Hexagonal Sc6Sn2As from first principles

This crystal was derived from Hf6Sb2As (P-62m; itself a constructed crystal) by replacing Sb by Sn, then replacing Hf by Sc.

How was it computed?
Our DFT code relaxed the cell in r2SCAN, with our DFT code's soft PAW datasets, plane waves to 500 eV, Gaussian smearing of 0.1 eV. A copy was also relaxed with the hybrid HSE06 (our DFT code), PBEsol (our DFT code) and the machine-learned potential PET-MAD-S 1.6.

Computing times, on virtual CPUs of a shared AMD EPYC server
Method | k-points | One run
r2SCAN (our DFT code) | 5×5×8 | 64 s on 1 CPU
PBEsol (our DFT code) | 5×5×8 | 34 s on 1 CPU
r2SCAN+SOC (our DFT code) | 5×5×8 | 2.5 min on 2 CPUs
HSE06 (our DFT code) | 5×5×8 | 2.1 min on 6 CPUs
HSEsol (our DFT code) | 5×5×8 | 72 s on 6 CPUs
PET-MAD-S 1.6 | n/a | under 1 s on 1 CPU
One run is the wall time to compute the 9-atom cell from scratch, at fixed geometry with those k-points, plus any analysis of its bands, orbitals and charges, which differs between methods.

HSE06 tends to make a metal's bands too wide and its moments too large, so a GGA is often nearer to measurement. The density of states is a broadened average over interpolated bands, and can be 20% or more from the value at the Fermi level itself.

What does the calculation predict?
Formation energy (eV/atom): r2SCAN gives −0.798, HSE06 gives −0.793, PBEsol gives −0.758, PET-MAD-S 1.6 gives −0.779
Volume per atom (Å³): r2SCAN gives 22.29, HSE06 gives 22.23, PBEsol gives 21.59, PET-MAD-S 1.6 gives 22.28
Bulk modulus (GPa): PBEsol gives 82, PET-MAD-S 1.6 gives 72
Density of states at E_F (states/eV per atom): r2SCAN gives 1.13, HSE06 gives 0.65, PBEsol gives 1.44
Shear modulus (GPa): PBEsol gives 43, PET-MAD-S 1.6 gives 40
Debye temperature from elasticity (K): PBEsol gives 351, PET-MAD-S 1.6 gives 339

It has no band gap in r2SCAN, and the states at the Fermi level are mainly Sc d. It has none in HSE06 or HSEsol either. r2SCAN in the program GPAW has no result, as it didn't converge within the allowed steps.

What is known of its stability?
At 0 K, PBEsol finds no imaginary vibration at the zone centre.

Where are the atoms?
The crystal is hexagonal, P-62m (No. 189), with a = 7.722 Å, c = 3.885 Å. Its sites are As 1b (0, 0, 1/2); Sn 2c (1/3, 2/3, 0); Sc 3f (0, 0.7446, 0), 3g (0, 0.3900, 1/2).